Relaxed structures from a DFT study of Ge on In's site at the I1 stacking fault on (0001) in InN (P63mc)

They can include metastable forms and reference structures, such as a clean host or a free molecule. Learned potentials proposed many of the starting structures, and made any amorphous part.

A guest at one site (GeIn107N108, charge +1), relaxed in r2SCAN:
216
Lattice="10.6427 -6.1446 0 0 12.2892 0 -1.7738 1.0241 25.7689" pbc="T T T"
In 7.096 0 -0.001
In 7.096 6.145 -0.002
In 1.774 9.216 -0.002
N 5.321 -3.073 2.171
N 8.867 -3.071 2.166
N 3.547 -0.003 2.168
N 7.095 0 2.175
N 1.774 3.072 2.168
N 5.323 3.074 2.168
N 8.869 3.072 2.171
N -0.003 6.145 2.166
N 3.55 6.145 2.167
N 7.095 6.144 2.174
N 1.774 9.217 2.174
N 0 12.287 2.167
In -0.003 2.047 2.849
In 3.55 2.047 2.849
In 1.774 5.124 2.849
In 7.096 -4.095 2.86
In 1.774 -1.023 2.862
In 5.32 -1.024 2.86
In 8.871 -1.025 2.862
In 7.095 2.05 2.86
In 5.32 5.12 2.862
In 8.871 5.12 2.86
In -0.001 8.191 2.86
In 3.549 8.191 2.86
N 7.098 -4.093 5.038
N 1.774 -1.02 5.042
N 5.317 -1.023 5.038
N 8.873 -1.027 5.042
N -0.003 2.046 5.023
N 3.55 2.046 5.024
N 7.092 2.051 5.038
N 1.774 5.124 5.024
N 5.318 5.118 5.042
N 8.873 5.121 5.038
N -0.001 8.188 5.038
N 3.549 8.188 5.038
In 5.321 -3.073 5.72
In 8.875 -3.076 5.726
In 0 0.007 5.726
In 3.547 0.007 5.726
In 7.095 0 5.714
In 1.773 3.072 5.684
In 5.315 3.069 5.727
In 8.869 3.072 5.72
In 0.006 6.14 5.726
In 3.541 6.14 5.727
In 7.095 6.144 5.714
In 1.774 9.216 5.714
N 5.321 -3.073 7.9
N 8.889 -3.081 7.913
N 0.003 0.021 7.913
N 3.543 0.021 7.913
N 7.095 -0.001 7.89
N 1.773 3.072 7.851
N 5.3 3.064 7.914
N 8.868 3.072 7.9
N 0.017 6.13 7.913
N 3.53 6.13 7.914
N 7.094 6.144 7.89
N 1.773 9.216 7.89
In 7.101 -4.097 8.575
In 5.318 -1.02 8.575
In 8.865 -1.023 8.573
In 7.089 2.048 8.575
In 0.034 2.067 8.591
In 3.512 2.068 8.591
In 1.773 5.08 8.592
In 5.324 5.122 8.573
In 8.871 5.125 8.575
In 0.002 8.187 8.575
In 3.544 8.187 8.575
In 1.773 11.261 8.573
N 7.133 -4.085 10.749
N 5.291 -0.998 10.749
N 8.864 -1.022 10.743
N 7.056 2.06 10.749
N 5.325 5.122 10.743
N 8.898 5.147 10.749
N 0.008 8.153 10.749
N 3.538 8.153 10.749
N 1.773 11.26 10.743
N 0.206 2.167 10.819
N 3.34 2.167 10.819
N 1.773 4.881 10.819
In 5.321 -3.073 11.431
In 8.908 -3.058 11.443
In 0.032 0.026 11.443
In 3.514 0.026 11.443
In 7.087 0.004 11.441
Ge 1.773 3.072 11.444
In 5.281 3.087 11.443
In 8.868 3.072 11.431
In 0.006 6.102 11.443
In 3.54 6.102 11.443
In 7.102 6.148 11.441
In 1.773 9.207 11.441
N 1.773 3.072 13.36
N 8.875 -3.08 13.604
N -0.004 0.009 13.604
N 3.549 0.009 13.604
N 7.1 -0.004 13.609
N 5.313 3.064 13.604
N 8.868 3.071 13.601
N 0.008 6.141 13.604
N 3.536 6.141 13.604
N 7.088 6.14 13.609
N 1.773 9.223 13.609
N 5.32 9.216 13.601
In 7.096 -2.053 14.309
In 3.548 -2.045 14.309
In 1.773 1.035 14.267
In 5.329 1.018 14.314
In 8.872 1.023 14.309
In 0.009 4.09 14.267
In 3.537 4.09 14.267
In 7.092 4.092 14.309
In 1.772 7.178 14.314
In 5.316 7.168 14.309
In 8.859 7.163 14.314
In -0.003 10.244 14.309
N 1.773 1.043 16.429
N 0.016 4.086 16.43
N 3.529 4.086 16.43
N 7.097 -2.051 16.471
N 3.547 -2.045 16.471
N 5.322 1.022 16.474
N 8.871 1.021 16.472
N 7.091 4.094 16.471
N 1.773 7.17 16.474
N 5.317 7.166 16.471
N 8.866 7.167 16.474
N -0.001 10.244 16.471
In 8.876 -3.071 17.161
In 0.005 0.006 17.161
In 3.541 0.006 17.161
In 7.096 -0.002 17.173
In 1.773 3.071 17.182
In 5.312 3.073 17.161
In 8.868 3.072 17.173
In 0.002 6.136 17.161
In 3.544 6.136 17.161
In 7.092 6.143 17.173
In 1.773 9.218 17.173
In 5.32 9.216 17.173
N 5.321 -3.073 19.338
N 8.873 -3.07 19.328
N 0.004 0.003 19.328
N 3.543 0.002 19.328
N 7.094 0 19.338
N 1.773 3.072 19.34
N 5.316 3.074 19.328
N 8.868 3.072 19.338
N 0 6.139 19.328
N 3.547 6.139 19.328
N 7.095 6.144 19.338
N 1.773 9.216 19.338
In 8.871 -5.12 20.03
In 3.547 -2.046 20.034
In 7.097 -2.05 20.034
In 1.773 1.023 20.042
In 5.318 1.025 20.03
In 8.87 1.022 20.033
In -0.001 4.096 20.041
In 3.548 4.096 20.042
In 7.092 4.095 20.034
In 1.773 7.166 20.03
In 5.319 7.167 20.033
In -0.001 10.243 20.033
N 8.869 -5.121 22.2
N 3.548 -2.047 22.203
N 7.096 -2.049 22.203
N 1.774 1.024 22.208
N 5.32 1.024 22.199
N 8.87 1.024 22.203
N 0 4.096 22.208
N 3.548 4.096 22.208
N 7.094 4.095 22.203
N 1.774 7.168 22.2
N 5.32 7.168 22.202
N 0 10.242 22.202
In 5.321 -3.073 22.898
In 8.868 -3.074 22.901
In 3.549 0 22.902
In 7.094 0 22.896
In 1.774 3.072 22.904
In 5.322 3.071 22.902
In 8.869 3.073 22.898
In 0.001 6.146 22.901
In 3.547 6.146 22.901
In 7.094 6.144 22.898
In 1.774 9.217 22.898
In -0.001 12.288 22.901
N 8.868 -3.073 25.072
N 3.549 0 25.073
N 7.094 0.001 25.068
N 1.775 3.072 25.074
N 5.322 3.071 25.073
N 8.869 3.073 25.071
N 0 6.146 25.072
N 3.549 6.145 25.072
N 7.094 6.144 25.07
N 1.774 9.218 25.07
N 5.321 9.216 25.071
N 0 12.288 25.072
In 3.548 -2.049 25.765
In 7.094 -2.047 25.761
In 1.774 1.022 25.763
In 8.867 1.025 25.761
In 0 4.097 25.763
In 3.549 4.097 25.763
In 7.096 4.097 25.765
In 1.775 7.17 25.763
In -1.774 13.311 25.763

A guest at one site (GeIn107N108, charge +1), relaxed in r2SCAN:
216
Lattice="10.6427 -6.1446 0 0 12.2892 0 -1.7738 1.0241 25.7689" pbc="T T T"
N 8.868 -3.072 2.162
N 0 0 2.163
N 3.547 0 2.165
N 7.096 0 2.165
N 1.774 3.071 2.163
N 5.323 3.072 2.166
N 8.869 3.071 2.161
N 0 6.144 2.162
N 3.548 6.144 2.161
N 7.095 6.145 2.162
N 1.774 9.215 2.166
N 5.321 9.216 2.165
In 7.095 -4.097 2.857
In 1.774 -1.025 2.856
In 5.322 -1.025 2.855
In 8.869 -1.024 2.857
In 0 2.048 2.855
In 3.548 2.048 2.856
In 7.097 2.048 2.858
In 1.774 5.12 2.853
In 5.322 5.121 2.857
In 8.869 5.12 2.853
In -0.001 8.191 2.857
In 3.548 8.191 2.858
N 7.094 -4.096 5.032
N 1.774 -1.024 5.029
N 5.32 -1.024 5.028
N 8.868 -1.023 5.032
N 0 2.048 5.029
N 3.548 2.049 5.029
N 7.097 2.049 5.033
N 1.774 5.119 5.027
N 5.322 5.122 5.032
N 8.87 5.121 5.027
N -0.001 8.191 5.032
N 3.548 8.191 5.033
In 5.32 -3.069 5.72
In 8.869 -3.072 5.717
In 0 0 5.716
In 3.547 0 5.716
In 7.092 -0.001 5.72
In 1.774 3.072 5.716
In 5.321 3.073 5.717
In 8.87 3.076 5.72
In 0.002 6.142 5.72
In 3.545 6.142 5.72
In 7.098 6.144 5.72
In 1.774 9.217 5.717
N 5.317 -3.064 7.898
N 8.868 -3.072 7.893
N 0.003 0.002 7.893
N 3.544 0.002 7.893
N 7.086 0 7.898
N 1.773 3.069 7.893
N 5.321 3.073 7.893
N 8.873 3.081 7.898
N 0.005 6.137 7.898
N 3.542 6.137 7.898
N 7.104 6.144 7.898
N 1.774 9.217 7.893
In 7.091 -4.093 8.573
In 1.774 -1.025 8.575
In 5.31 -1.017 8.594
In 8.864 -1.022 8.573
In -0.001 2.049 8.575
In 3.548 2.049 8.575
In 7.099 2.052 8.573
In 1.774 5.108 8.594
In 5.326 5.123 8.573
In 8.88 5.127 8.594
In 0.001 8.188 8.573
In 3.547 8.188 8.573
N 7.083 -4.086 10.748
N 8.855 -1.018 10.748
N 7.107 2.058 10.748
N 5.335 5.127 10.748
N 0.002 8.178 10.748
N 3.545 8.178 10.748
N 5.288 -1.004 10.786
N -0.005 2.052 10.756
N 3.553 2.052 10.756
N 1.774 5.082 10.786
N 8.902 5.14 10.786
N 1.774 11.26 10.756
In 8.856 -3.065 11.427
In 7.085 0.012 11.438
In 5.334 3.08 11.427
In 8.883 3.076 11.438
In -0.005 6.131 11.438
In 3.552 6.131 11.438
In 7.105 6.156 11.438
In 1.774 9.203 11.427
In 5.307 9.22 11.438
In 0.035 0.021 11.463
In 3.512 0.021 11.463
In 1.774 3.032 11.463
N 8.86 -3.067 13.604
N 5.287 -3.047 13.619
N 7.056 0.018 13.619
N 5.33 3.078 13.604
N 8.904 3.098 13.619
N 0.004 6.102 13.619
N 3.543 6.102 13.619
N 7.134 6.162 13.619
N 1.774 9.207 13.604
N 0.205 0.118 13.7
N 3.343 0.118 13.7
N 1.774 2.836 13.7
In 8.908 -5.097 14.319
In 3.508 -2.026 14.319
In 7.082 -2.041 14.309
Ge 1.774 1.024 14.324
In 5.282 1.048 14.319
In 8.869 1.024 14.307
In -0.001 4.051 14.319
In 3.548 4.051 14.319
In 7.108 4.104 14.309
In 1.774 7.154 14.309
In 5.321 7.169 14.307
In 0.04 10.263 14.319
N 1.774 1.024 16.236
N 8.876 -5.116 16.473
N 3.54 -2.045 16.473
N 7.092 -2.047 16.472
N 5.314 1.028 16.473
N 8.869 1.024 16.47
N -0.001 4.088 16.473
N 3.548 4.087 16.473
N 7.098 4.098 16.472
N 1.774 7.165 16.472
N 5.321 7.168 16.47
N 0.008 10.245 16.473
In 0.01 0.006 17.131
In 3.537 0.005 17.131
In 1.774 3.06 17.131
In 5.319 -3.072 17.169
In 8.861 -3.068 17.178
In 7.093 0.002 17.169
In 5.33 3.077 17.178
In 8.872 3.073 17.169
In -0.001 6.142 17.169
In 3.548 6.142 17.169
In 7.097 6.146 17.169
In 1.774 9.207 17.178
N 5.319 -3.071 19.332
N 8.868 -3.072 19.337
N 0.017 0.009 19.293
N 3.531 0.009 19.293
N 7.092 0.001 19.332
N 1.774 3.052 19.293
N 5.323 3.072 19.337
N 8.872 3.074 19.332
N 0.001 6.141 19.332
N 3.547 6.141 19.332
N 7.099 6.145 19.332
N 1.774 9.215 19.337
In 8.877 -5.123 20.023
In 3.546 -2.041 20.023
In 7.093 -2.048 20.035
In 1.774 1.023 20.045
In 5.314 1.021 20.023
In 8.869 1.023 20.033
In 0.006 4.09 20.023
In 3.542 4.09 20.023
In 7.097 4.097 20.036
In 1.774 7.165 20.036
In 5.322 7.168 20.033
In 0.002 10.248 20.023
N 8.874 -5.124 22.19
N 3.548 -2.044 22.189
N 7.096 -2.049 22.2
N 1.774 1.023 22.202
N 5.317 1.021 22.189
N 8.869 1.023 22.198
N 0.005 4.093 22.19
N 3.543 4.093 22.189
N 7.095 4.095 22.2
N 1.774 7.168 22.2
N 5.322 7.168 22.198
N 0 10.245 22.189
In 5.319 -3.072 22.895
In 8.872 -3.074 22.891
In 3.549 -0.002 22.903
In 7.093 0 22.895
In 1.774 3.073 22.903
In 5.319 3.07 22.892
In 8.872 3.072 22.895
In 0 6.141 22.895
In 3.548 6.141 22.895
In 7.097 6.145 22.895
In 1.774 9.219 22.892
In -0.001 12.287 22.903
N 5.32 -3.072 25.064
N 8.87 -3.073 25.061
N 0.001 -0.001 25.069
N 3.548 -0.001 25.069
N 7.094 0 25.064
N 1.775 3.072 25.069
N 5.321 3.071 25.061
N 8.871 3.072 25.064
N 0 6.143 25.064
N 3.548 6.142 25.064
N 7.096 6.145 25.064
N 1.774 9.217 25.061
In 7.095 -2.049 25.759
In -1.774 1.024 25.762
In 1.774 1.023 25.764
In 5.322 1.024 25.763
In -0.001 4.096 25.762
In 3.549 4.096 25.763
In 7.095 4.095 25.758
In -1.774 7.168 25.759
In 1.774 7.168 25.758
In 5.321 7.168 25.759
In 0.001 10.239 25.763
In 3.547 10.239 25.763

A guest at one site (GeIn107N108, charge +1), relaxed in r2SCAN:
216
Lattice="10.6427 -6.1446 0 0 12.2892 0 -1.7738 1.0241 25.7689" pbc="T T T"
In 5.323 -3.071 -0.002
In 8.87 -3.074 -0.002
In 0.002 0.001 0
In 7.094 0 0
In 8.868 3.07 -0.002
In 0.002 6.144 -0.002
In 3.548 6.143 0
In 7.093 6.144 -0.002
In 1.773 9.218 -0.002
N 5.323 -3.068 2.176
N 8.872 -3.077 2.176
N 0.004 0.002 2.18
N 3.547 -0.003 2.162
N 7.092 0.002 2.18
N 1.771 3.073 2.162
N 5.324 3.074 2.162
N 8.866 3.068 2.176
N 0.005 6.143 2.176
N 3.548 6.14 2.18
N 7.09 6.143 2.176
N 1.772 9.221 2.176
In 3.548 2.048 2.824
In 7.095 -4.097 2.858
In 1.78 -1.02 2.864
In 5.315 -1.02 2.864
In 8.87 -1.025 2.852
In 0.007 2.051 2.864
In 7.089 2.051 2.864
In 1.774 5.113 2.864
In 5.321 5.113 2.864
In 8.868 5.12 2.851
In 0 8.192 2.858
In 3.548 8.193 2.851
N 7.095 -4.097 5.038
N 8.87 -1.025 5.027
N 3.547 2.048 4.992
N 8.867 5.119 5.027
N 0 8.193 5.038
N 3.547 8.194 5.027
N 1.791 -1.01 5.052
N 5.304 -1.01 5.051
N 0.021 2.056 5.051
N 7.074 2.056 5.051
N 1.777 5.098 5.051
N 5.318 5.098 5.051
In 5.318 -3.067 5.713
In 8.875 -3.073 5.713
In 3.547 0.039 5.731
In 7.099 -0.003 5.708
In 1.808 3.052 5.731
In 5.287 3.052 5.731
In 8.862 3.072 5.713
In 0.003 6.139 5.713
In 3.547 6.149 5.708
In 7.091 6.139 5.713
In 1.776 9.222 5.713
In -0.005 12.286 5.708
N 8.908 -3.087 7.888
N 5.313 -3.031 7.888
N 7.104 -0.006 7.876
N 8.829 3.058 7.888
N 0.031 6.117 7.888
N 7.063 6.117 7.888
N 3.547 6.155 7.876
N 1.781 9.258 7.888
N -0.01 12.283 7.876
N 3.547 0.238 7.96
N 1.98 2.953 7.961
N 5.114 2.953 7.96
In 7.095 -4.097 8.565
In 1.773 -0.98 8.578
In 5.321 -0.98 8.578
In 8.88 -1.031 8.577
In 0.038 2.026 8.578
Ge 3.547 2.048 8.585
In 7.056 2.026 8.578
In 1.812 5.098 8.578
In 5.282 5.098 8.578
In 8.857 5.114 8.577
In -0.001 8.193 8.565
In 3.547 8.206 8.577
N 3.547 2.048 10.497
N 7.095 -4.096 10.729
N 1.772 -1.015 10.733
N 5.322 -1.015 10.733
N 8.873 -1.027 10.739
N 0.007 2.042 10.733
N 7.087 2.043 10.733
N 1.782 5.117 10.733
N 5.312 5.117 10.733
N 8.864 5.118 10.739
N 0 8.193 10.729
N 3.547 8.198 10.739
In 5.324 -3.068 11.433
In 8.871 -3.077 11.434
In 3.547 0.01 11.392
In 7.102 -0.005 11.445
In 1.782 3.067 11.392
In 5.312 3.067 11.392
In 8.866 3.068 11.433
In 0.005 6.145 11.434
In 7.09 6.145 11.434
In 3.547 6.153 11.445
In 1.771 9.221 11.434
In -0.008 12.285 11.445
N 5.323 -3.065 13.603
N 8.874 -3.077 13.603
N 3.547 0.022 13.559
N 7.098 -0.002 13.609
N 1.792 3.061 13.559
N 5.302 3.061 13.559
N 8.863 3.067 13.603
N 0.007 6.143 13.603
N 3.547 6.149 13.609
N 7.088 6.143 13.603
N 1.772 9.224 13.603
N -0.004 12.287 13.609
In 7.101 -2.051 14.313
In 3.547 -2.033 14.293
In 1.772 1.023 14.301
In 5.322 1.023 14.301
In 8.874 1.02 14.313
In 0.013 4.089 14.293
In 3.547 4.098 14.302
In 7.082 4.089 14.293
In 1.775 7.175 14.313
In 5.32 7.176 14.313
In 8.863 7.164 14.313
In -0.007 10.238 14.313
N 3.548 -2.041 16.461
N 7.097 -2.049 16.477
N 1.775 1.025 16.466
N 5.32 1.025 16.466
N 8.87 1.022 16.477
N 0.006 4.093 16.461
N 3.548 4.095 16.466
N 7.089 4.092 16.461
N 1.775 7.171 16.477
N 5.32 7.171 16.477
N 8.867 7.167 16.477
N -0.002 10.24 16.477
In 5.319 -3.069 17.171
In 8.873 -3.072 17.171
In 0.001 0 17.172
In 3.548 0.002 17.174
In 7.094 0 17.172
In 1.776 3.071 17.174
In 5.32 3.071 17.174
In 8.865 3.072 17.171
In 0.002 6.141 17.171
In 3.548 6.144 17.172
In 7.093 6.141 17.17
In 1.776 9.221 17.17
N 5.321 -3.071 19.34
N 8.871 -3.072 19.34
N 0.001 0 19.341
N 3.548 0 19.342
N 7.095 0.001 19.34
N 1.775 3.072 19.341
N 5.322 3.072 19.342
N 8.868 3.073 19.34
N 0.001 6.143 19.34
N 3.548 6.144 19.341
N 7.095 6.143 19.339
N 1.776 9.218 19.339
In 8.868 -5.121 20.035
In 3.548 -2.048 20.04
In 7.095 -2.048 20.036
In 1.774 1.024 20.039
In 5.322 1.024 20.039
In 8.869 1.024 20.036
In 0.001 4.096 20.039
In 3.548 4.097 20.039
In 7.095 4.096 20.04
In 1.774 7.17 20.035
In 5.322 7.169 20.036
In 0 10.24 20.036
N 3.548 -2.049 22.211
N 7.095 -2.048 22.208
N 1.774 1.023 22.21
N 5.323 1.023 22.21
N 8.868 1.024 22.208
N 0 4.096 22.21
N 3.549 4.096 22.21
N 7.096 4.097 22.211
N 1.774 7.17 22.207
N 5.323 7.169 22.208
N 8.868 7.168 22.207
N 0.001 10.24 22.208
In 5.322 -3.072 22.903
In 8.868 -3.074 22.899
In 3.549 -0.001 22.901
In 7.096 0 22.905
In 1.774 3.072 22.901
In 5.323 3.071 22.901
In 8.87 3.072 22.903
In 0.001 6.146 22.899
In 3.548 6.146 22.899
In 7.096 6.145 22.905
In 1.774 9.217 22.905
In -0.001 12.288 22.899
N 5.322 -3.073 25.078
N 8.868 -3.074 25.073
N 3.55 -0.001 25.075
N 7.096 0 25.081
N 1.774 3.072 25.075
N 5.323 3.07 25.075
N 8.869 3.072 25.078
N 0.001 6.147 25.073
N 3.547 6.147 25.073
N 7.096 6.145 25.081
N 1.774 9.216 25.081
N -0.002 12.288 25.073
In 1.774 1.021 25.756
In -0.002 4.098 25.756
In 3.55 4.098 25.756

A guest at one site (GeIn107N108, charge +1), relaxed in r2SCAN:
216
Lattice="10.6427 -6.1446 0 0 12.2892 0 -1.7738 1.0241 25.7689" pbc="T T T"
N 5.32 -3.072 2.156
N 8.868 -3.074 2.157
N 3.546 -0.001 2.162
N 7.093 -0.001 2.153
N 1.773 3.071 2.161
N 5.32 3.071 2.162
N 8.866 3.07 2.156
N 0 6.143 2.157
N 3.546 6.143 2.154
N 7.093 6.143 2.156
N 1.772 9.217 2.156
N -0.001 12.288 2.154
In 5.322 -1.026 2.856
In 8.867 -1.025 2.85
In -0.002 2.046 2.855
In 3.546 2.047 2.858
In 7.095 2.046 2.856
In 1.773 5.12 2.855
In 5.32 5.121 2.855
In 8.867 5.119 2.851
In -0.001 8.192 2.852
In 3.546 8.192 2.851
In 7.093 8.191 2.852
In 1.771 11.263 2.855
N 5.321 -1.025 5.027
N 8.866 -1.024 5.023
N -0.002 2.047 5.026
N 3.546 2.048 5.028
N 7.095 2.047 5.027
N 1.772 5.12 5.026
N 5.321 5.121 5.026
N 8.867 5.119 5.023
N -0.002 8.193 5.024
N 3.546 8.193 5.023
N 7.093 8.192 5.024
N 1.772 11.263 5.026
In 8.866 -3.072 5.715
In 3.546 -0.002 5.717
In 7.094 -0.001 5.721
In 1.772 3.072 5.718
In 5.321 3.072 5.717
In 8.868 3.072 5.719
In -0.003 6.145 5.715
In 3.547 6.145 5.716
In 7.095 6.145 5.72
In 1.772 9.215 5.72
In 5.32 9.216 5.719
In -0.002 12.287 5.716
N 5.32 -3.072 7.895
N 8.867 -3.071 7.888
N 3.546 -0.002 7.89
N 7.093 0.001 7.897
N 1.773 3.072 7.893
N 5.322 3.074 7.89
N 8.868 3.073 7.895
N -0.003 6.145 7.888
N 3.548 6.145 7.889
N 7.096 6.146 7.895
N 1.773 9.215 7.895
N -0.001 12.288 7.889
In 7.096 -4.094 8.583
In 1.773 -1.024 8.579
In 5.318 -1.024 8.583
In 8.869 -1.024 8.579
In -0.004 2.047 8.574
In 3.55 2.047 8.574
In 7.093 2.051 8.583
In 1.773 5.124 8.574
In 5.32 5.121 8.579
In 8.871 5.121 8.584
In -0.002 8.19 8.583
In 3.548 8.19 8.584
N -0.004 2.046 10.749
N 3.551 2.046 10.75
N 1.774 5.125 10.749
N 7.1 -4.091 10.761
N 1.774 -1.024 10.756
N 5.314 -1.022 10.762
N 8.869 -1.024 10.756
N 7.09 2.054 10.762
N 5.321 5.121 10.756
N 8.876 5.123 10.762
N -0.002 8.186 10.761
N 3.549 8.186 10.762
In 5.321 -3.072 11.446
In 7.093 0.001 11.438
In 1.773 3.073 11.412
In 8.869 3.073 11.446
In 7.097 6.146 11.438
In 1.773 9.215 11.438
In 8.875 -3.068 11.451
In 0.006 0.004 11.451
In 3.541 0.004 11.451
In 5.315 3.077 11.451
In 0 6.138 11.451
In 3.548 6.138 11.451
N 5.323 -3.072 13.632
N 8.891 -3.065 13.645
N 0.018 0.015 13.645
N 3.532 0.015 13.645
N 7.098 -0.001 13.621
N 1.775 3.073 13.586
N 5.302 3.08 13.645
N 8.87 3.073 13.632
N 0.005 6.123 13.645
N 3.545 6.123 13.645
N 7.095 6.144 13.621
N 1.775 9.219 13.621
In 3.546 -2.042 14.314
In 7.103 -2.049 14.314
In 5.327 1.022 14.309
In 8.874 1.019 14.314
In 1.775 1.064 14.331
In 0.036 4.077 14.331
In 3.515 4.077 14.331
In 7.09 4.096 14.314
In 1.775 7.174 14.309
In 5.319 7.164 14.314
In 8.866 7.166 14.309
In 0.004 10.247 14.314
N 7.137 -2.063 16.488
N 3.542 -2.007 16.488
N 5.332 1.019 16.477
N 8.903 0.997 16.488
N 7.057 4.082 16.488
N 5.291 7.141 16.488
N 1.775 7.179 16.477
N 8.861 7.163 16.477
N 0.009 10.282 16.488
N 1.775 1.262 16.56
N 0.208 3.977 16.56
N 3.343 3.977 16.56
In 5.323 -3.072 17.165
In 8.91 -3.094 17.178
In 0.002 0.044 17.178
In 3.548 0.044 17.178
In 7.108 -0.006 17.176
Ge 1.775 3.072 17.184
In 5.284 3.051 17.178
In 8.87 3.072 17.165
In 0.04 6.122 17.179
In 3.511 6.121 17.178
In 7.086 6.138 17.176
In 1.775 9.229 17.176
N 1.776 3.072 19.095
N 5.324 -3.073 19.33
N 8.879 -3.077 19.333
N 0.002 0.008 19.333
N 3.55 0.008 19.333
N 7.101 -0.002 19.338
N 5.316 3.068 19.333
N 8.871 3.072 19.329
N 0.01 6.14 19.334
N 3.542 6.14 19.333
N 7.094 6.143 19.338
N 1.776 9.22 19.338
In 7.099 -2.051 20.031
In 3.551 -2.045 20.031
In 1.776 1.036 19.991
In 5.33 1.02 20.039
In 8.874 1.023 20.031
In 0.012 4.09 19.992
In 3.54 4.09 19.992
In 7.095 4.093 20.03
In 1.776 7.177 20.039
In 5.32 7.168 20.031
In 8.864 7.164 20.039
In 0.001 10.244 20.031
N 8.87 -5.121 22.198
N 7.1 -2.05 22.194
N 3.549 -2.045 22.194
N 1.775 1.043 22.154
N 5.324 1.023 22.198
N 8.874 1.022 22.194
N 0.019 4.086 22.154
N 3.532 4.086 22.154
N 7.094 4.094 22.194
N 1.775 7.169 22.198
N 5.32 7.166 22.194
N 0.002 10.244 22.194
In 5.323 -3.073 22.895
In 8.879 -3.071 22.884
In 0.008 0.005 22.884
In 3.543 0.005 22.884
In 7.099 -0.002 22.896
In 1.776 3.072 22.907
In 5.315 3.074 22.884
In 8.87 3.072 22.895
In 0.004 6.136 22.885
In 3.547 6.136 22.885
In 7.095 6.143 22.896
In 1.775 9.219 22.896
N 5.322 -3.073 25.06
N 8.874 -3.071 25.051
N 0.005 0.002 25.051
N 3.543 0.002 25.051
N 7.095 -0.001 25.061
N 1.774 3.071 25.064
N 5.317 3.074 25.051
N 8.869 3.071 25.06
N 0 6.138 25.051
N 3.548 6.138 25.051
N 7.096 6.144 25.061
N 1.774 9.215 25.061
In 7.097 -2.051 25.756
In 3.548 -2.047 25.756
In -1.771 1.024 25.753
In 1.774 1.022 25.765
In 5.319 1.024 25.753
In -0.001 4.096 25.764
In 3.549 4.096 25.765
In 7.093 4.094 25.756
In -1.772 7.167 25.756
In 1.774 7.165 25.753
In 5.32 7.166 25.756
In 0 10.242 25.756
